Relaxed structures from a DFT study of the ligand transfer F* + SiCl4 → Cl* + SiFCl3, which hands Cl to a top Zr atom (originally bonded to 5 F and 3 O) on fluorinated monoclinic ZrO2(-111), with 18.0 F per nm²

They can include metastable forms and reference structures, such as a clean host or a free molecule. Learned potentials proposed many of the starting structures, and made any amorphous part.

A slab (Cl4F48O48SiZr36), relaxed in r2SCAN+rVV10 with the first 48 atoms held:
137
Lattice="11.9703 0 0 -4.9808 11.1149 0 0 0 27.5" pbc="T T F"
F 9.416 1.998 6.005
F 3.769 5.708 6.004
F -1.879 9.416 6
F 6.556 1.361 6.582
F 0.907 5.067 6.582
F 7.224 8.771 6.582
F 2.499 2.951 6.812
F 8.819 6.657 6.812
F 3.168 10.36 6.813
F -0.054 2.424 6.918
F 6.268 6.127 6.92
F 0.618 9.832 6.919
F 1.662 0.015 7.116
F 7.983 3.722 7.116
F 2.332 7.427 7.116
F 10.669 0.321 7.457
F 5.018 4.027 7.456
F -0.633 7.733 7.457
Zr 9.733 2.516 7.792
Zr 4.082 6.221 7.793
Zr -1.568 9.925 7.79
O 4.276 0.652 7.855
O -1.375 4.358 7.854
O 4.945 8.062 7.856
Zr 6.382 0.217 8.083
Zr 0.73 3.923 8.081
Zr 7.05 7.628 8.082
Zr 3.832 2.529 8.253
Zr -1.818 6.235 8.253
Zr 4.502 9.94 8.254
F 8.421 0.907 8.529
F 2.77 4.612 8.528
F -2.88 8.319 8.529
Zr 0.496 0.382 8.725
Zr 6.815 4.087 8.724
Zr 1.165 7.793 8.724
F 1.828 2.098 8.913
F 8.149 5.802 8.914
F 2.499 9.507 8.915
O 5.924 2.207 8.965
O 0.273 5.912 8.964
O 6.593 9.617 8.966
O -0.662 2.122 9.224
O 5.658 5.827 9.225
O 0.008 9.533 9.225
O 8.57 3.279 9.473
O 2.92 6.984 9.473
O -2.73 10.69 9.473
O 3.851 2.963 10.199
O -1.799 6.671 10.198
O 4.522 10.373 10.201
O 6.658 0.243 10.517
O 1.004 3.946 10.512
O 7.324 7.652 10.513
O 0.223 0.289 10.84
O 6.544 3.992 10.839
O 0.893 7.698 10.839
Zr 5.556 2.02 11.127
Zr -0.094 5.725 11.125
Zr 6.228 9.429 11.128
O 4.253 0.462 11.31
Zr -0.284 2.362 11.338
O -1.4 4.166 11.307
Zr 6.034 6.066 11.336
O 4.921 7.871 11.315
Zr 0.387 9.771 11.338
Zr 8.608 3.542 11.543
Zr 2.955 7.244 11.544
Zr -2.694 10.952 11.544
O 9.72 1.736 11.565
O 4.068 5.44 11.56
O -1.578 9.147 11.565
Zr 2.768 3.882 11.75
Zr -2.88 7.589 11.749
Zr 8.421 0.175 11.753
O 1.778 1.909 12.035
O 8.096 5.615 12.031
O 2.449 9.313 12.036
O 7.322 1.958 12.376
O 1.667 5.662 12.367
O -3.979 9.369 12.367
O 4.476 2.939 12.682
O -1.176 6.637 12.682
O 5.148 10.342 12.689
O -0.25 2.629 13.406
O 6.06 6.315 13.405
O 0.418 10.029 13.404
O 2.669 0.089 13.656
O 8.986 3.798 13.656
O 3.331 7.483 13.66
O 2.4 3.694 13.905
O -3.252 7.396 13.899
O 3.069 11.093 13.899
F 0.18 0.104 13.96
F 6.501 3.802 13.974
F 0.846 7.505 13.968
Zr 1.51 1.819 14.149
Zr 7.828 5.526 14.143
Zr 2.18 9.223 14.149
F 5.544 1.28 14.344
F 6.227 8.672 14.346
F -0.1 4.984 14.359
Zr 4.493 3.365 14.628
Zr -1.16 7.068 14.627
Zr 5.17 10.772 14.632
Zr 7.595 1.97 14.776
Zr 1.944 5.68 14.798
Zr -3.706 9.38 14.801
O 9.698 1.541 14.97
O 4.048 5.244 15.028
O -1.599 8.95 15.007
Zr -1.417 3.383 15.099
Zr 4.906 7.087 15.102
Zr -0.743 10.793 15.098
F 3.297 1.879 15.433
F -2.356 5.578 15.432
F 3.979 9.275 15.42
F 0.33 2.16 15.76
F 6.665 5.883 15.759
F 1 9.572 15.754
F 8.403 3.432 15.975
F 2.737 7.17 15.975
F 6.551 10.318 16.041
F -2.895 10.867 15.971
F 5.833 2.935 16.065
F 0.183 6.648 16.067
F 7.399 0.794 16.255
F 1.77 4.523 16.292
F 8.116 8.212 16.29
F 4.57 0.198 16.883
F -1.077 3.905 16.881
F 5.231 7.602 16.889
Cl 9.933 0.817 18.239
Cl 2.747 9.484 18.527
Si 8.361 0.112 19.331
Cl 6.878 1.475 19.345
Cl 4.025 10.902 21.216

A slab (Cl4F48O48SiZr36), relaxed in r2SCAN+rVV10 with the first 48 atoms held:
137
Lattice="11.9703 0 0 -4.9808 11.1149 0 0 0 27.5" pbc="T T F"
F 9.416 1.998 6.005
F 3.769 5.708 6.004
F -1.879 9.416 6
F 6.556 1.361 6.582
F 0.907 5.067 6.582
F 7.224 8.771 6.582
F 2.499 2.951 6.812
F 8.819 6.657 6.812
F 3.168 10.36 6.813
F -0.054 2.424 6.918
F 6.268 6.127 6.92
F 0.618 9.832 6.919
F 1.662 0.015 7.116
F 7.983 3.722 7.116
F 2.332 7.427 7.116
F 10.669 0.321 7.457
F 5.018 4.027 7.456
F -0.633 7.733 7.457
Zr 9.733 2.516 7.792
Zr 4.082 6.221 7.793
Zr -1.568 9.925 7.79
O 4.276 0.652 7.855
O -1.375 4.358 7.854
O 4.945 8.062 7.856
Zr 6.382 0.217 8.083
Zr 0.73 3.923 8.081
Zr 7.05 7.628 8.082
Zr 3.832 2.529 8.253
Zr -1.818 6.235 8.253
Zr 4.502 9.94 8.254
F 8.421 0.907 8.529
F 2.77 4.612 8.528
F -2.88 8.319 8.529
Zr 0.496 0.382 8.725
Zr 6.815 4.087 8.724
Zr 1.165 7.793 8.724
F 1.828 2.098 8.913
F 8.149 5.802 8.914
F 2.499 9.507 8.915
O 5.924 2.207 8.965
O 0.273 5.912 8.964
O 6.593 9.617 8.966
O -0.662 2.122 9.224
O 5.658 5.827 9.225
O 0.008 9.533 9.225
O 8.57 3.279 9.473
O 2.92 6.984 9.473
O -2.73 10.69 9.473
O 3.851 2.964 10.201
O -1.799 6.669 10.199
O 4.522 10.376 10.198
O 6.655 0.243 10.511
O 1.007 3.947 10.516
O 7.326 7.651 10.513
O 0.224 0.288 10.84
O 6.543 3.993 10.84
O 0.893 7.697 10.84
Zr 5.557 2.02 11.127
Zr -0.094 5.725 11.126
Zr 6.228 9.429 11.126
O 4.252 0.462 11.313
Zr -0.283 2.361 11.339
O -1.398 4.166 11.313
Zr 6.036 6.067 11.337
O 4.92 7.872 11.305
Zr 0.384 9.772 11.335
Zr 8.607 3.54 11.544
Zr 2.957 7.246 11.543
Zr -2.695 10.95 11.545
O 9.722 1.737 11.564
O 4.07 5.441 11.565
O -1.581 9.146 11.562
Zr 8.421 0.178 11.747
Zr 2.77 3.881 11.754
Zr -2.881 7.589 11.751
O 1.779 1.905 12.036
O 8.101 5.612 12.034
O 2.446 9.32 12.029
O 7.321 1.958 12.367
O 1.671 5.662 12.373
O -3.981 9.368 12.369
O 4.474 2.931 12.69
O -1.173 6.642 12.683
O 5.147 10.342 12.682
O -0.254 2.615 13.408
O 6.072 6.34 13.399
O 0.408 10.019 13.404
O 2.667 0.08 13.661
O 8.985 3.787 13.66
O 3.334 7.505 13.657
O 2.395 3.684 13.904
F 6.498 3.812 13.95
O -3.249 7.4 13.904
O 3.071 11.101 13.895
F 0.18 0.094 13.974
F 0.851 7.506 13.974
Zr 7.83 5.525 14.142
Zr 2.178 9.233 14.14
Zr 1.51 1.814 14.15
F 5.555 1.263 14.343
F -0.103 4.98 14.352
F 6.22 8.687 14.358
Zr 4.5 3.361 14.631
Zr -1.156 7.067 14.629
Zr 5.163 10.769 14.628
Zr 7.599 1.97 14.792
Zr 1.946 5.674 14.783
Zr -3.706 9.38 14.806
O 9.709 1.536 15.009
O 4.051 5.246 14.954
O -1.6 8.947 15.025
Zr -1.413 3.381 15.105
Zr 4.904 7.088 15.102
Zr -0.743 10.791 15.1
F 3.306 1.873 15.433
F -2.357 5.582 15.431
F 3.963 9.284 15.433
F 6.644 5.865 15.746
F 0.343 2.175 15.763
F 1.014 9.585 15.757
F 5.899 2.908 16.028
F 8.413 3.445 15.978
F 2.767 7.133 15.981
F -2.904 10.867 15.978
F 0.188 6.642 16.065
F 6.509 10.344 16.067
F 7.452 0.794 16.278
F 1.774 4.52 16.28
F 8.095 8.216 16.295
F 4.574 0.204 16.883
F -1.077 3.914 16.885
F 5.251 7.619 16.88
Cl 4.207 4.486 18.16
Cl 7.362 5.332 18.768
Cl 6.386 2.189 19.129
Si 5.847 4.12 19.324
Cl 5.335 4.509 21.239

A slab (Cl4F48O48SiZr36), relaxed in r2SCAN+rVV10 with the first 48 atoms held:
137
Lattice="11.9703 0 0 -4.9808 11.1149 0 0 0 27.5" pbc="T T F"
F 9.416 1.998 6.005
F 3.769 5.708 6.004
F -1.879 9.416 6
F 6.556 1.361 6.582
F 0.907 5.067 6.582
F 7.224 8.771 6.582
F 2.499 2.951 6.812
F 8.819 6.657 6.812
F 3.168 10.36 6.813
F -0.054 2.424 6.918
F 6.268 6.127 6.92
F 0.618 9.832 6.919
F 1.662 0.015 7.116
F 7.983 3.722 7.116
F 2.332 7.427 7.116
F 10.669 0.321 7.457
F 5.018 4.027 7.456
F -0.633 7.733 7.457
Zr 9.733 2.516 7.792
Zr 4.082 6.221 7.793
Zr -1.568 9.925 7.79
O 4.276 0.652 7.855
O -1.375 4.358 7.854
O 4.945 8.062 7.856
Zr 6.382 0.217 8.083
Zr 0.73 3.923 8.081
Zr 7.05 7.628 8.082
Zr 3.832 2.529 8.253
Zr -1.818 6.235 8.253
Zr 4.502 9.94 8.254
F 8.421 0.907 8.529
F 2.77 4.612 8.528
F -2.88 8.319 8.529
Zr 0.496 0.382 8.725
Zr 6.815 4.087 8.724
Zr 1.165 7.793 8.724
F 1.828 2.098 8.913
F 8.149 5.802 8.914
F 2.499 9.507 8.915
O 5.924 2.207 8.965
O 0.273 5.912 8.964
O 6.593 9.617 8.966
O -0.662 2.122 9.224
O 5.658 5.827 9.225
O 0.008 9.533 9.225
O 8.57 3.279 9.473
O 2.92 6.984 9.473
O -2.73 10.69 9.473
O 3.851 2.963 10.2
O -1.799 6.672 10.198
O 4.521 10.375 10.2
O 6.656 0.241 10.515
O 1.007 3.945 10.513
O 7.324 7.652 10.512
O 0.224 0.289 10.84
O 6.544 3.992 10.84
O 0.893 7.698 10.839
Zr 5.558 2.02 11.127
Zr -0.093 5.724 11.125
Zr 6.227 9.429 11.126
O 4.253 0.461 11.314
Zr -0.284 2.362 11.337
O -1.398 4.166 11.304
Zr 6.035 6.066 11.337
O 4.922 7.871 11.313
Zr 0.386 9.771 11.339
Zr 8.608 3.541 11.543
Zr 2.956 7.244 11.544
Zr -2.694 10.95 11.544
O 9.721 1.736 11.565
O 4.069 5.44 11.563
O -1.58 9.146 11.565
Zr -2.882 7.588 11.748
Zr 8.419 0.177 11.753
Zr 2.769 3.883 11.752
O 1.779 1.907 12.037
O 8.096 5.615 12.031
O 2.448 9.316 12.036
O 7.321 1.957 12.372
O 1.669 5.662 12.368
O -3.982 9.369 12.367
O 4.479 2.936 12.685
O -1.175 6.638 12.682
O 5.144 10.343 12.685
O -0.252 2.622 13.405
O 6.061 6.313 13.407
O 0.413 10.022 13.408
O 9 3.804 13.647
O 2.666 0.082 13.658
O 3.338 7.49 13.658
O 2.4 3.693 13.907
O -3.252 7.398 13.9
O 3.064 11.095 13.907
F 0.178 0.1 13.97
F 6.506 3.796 13.976
F 0.849 7.503 13.971
Zr 1.511 1.817 14.148
Zr 7.832 5.522 14.145
Zr 2.179 9.221 14.15
F 6.222 8.679 14.348
F 5.551 1.272 14.357
F -0.099 4.981 14.355
Zr 4.496 3.364 14.629
Zr -1.158 7.067 14.626
Zr 5.162 10.771 14.627
Zr 7.592 1.962 14.801
Zr 1.942 5.675 14.806
Zr -3.708 9.38 14.8
O 9.697 1.54 14.986
O 4.048 5.242 15.025
O -1.601 8.946 15.017
Zr -1.416 3.381 15.096
Zr 4.907 7.085 15.1
Zr -0.747 10.789 15.102
F 3.301 1.875 15.43
F -2.356 5.587 15.433
F 3.971 9.281 15.431
F 0.339 2.179 15.758
F 6.665 5.88 15.759
F 1.013 9.588 15.762
F 8.402 3.457 15.955
F 2.739 7.168 15.971
F -2.908 10.868 15.971
F 5.836 2.935 16.07
F 0.187 6.641 16.065
F 6.517 10.33 16.057
F 7.425 0.816 16.299
F 1.774 4.52 16.3
F 8.1 8.221 16.291
F 4.553 0.185 16.89
F -1.081 3.927 16.876
F 5.232 7.602 16.886
Cl 10.313 0.961 18.338
Cl 8.26 3.454 19.111
Si 9.813 2.337 19.754
Cl -0.561 3.508 20.132
Cl 9.28 1.346 21.433
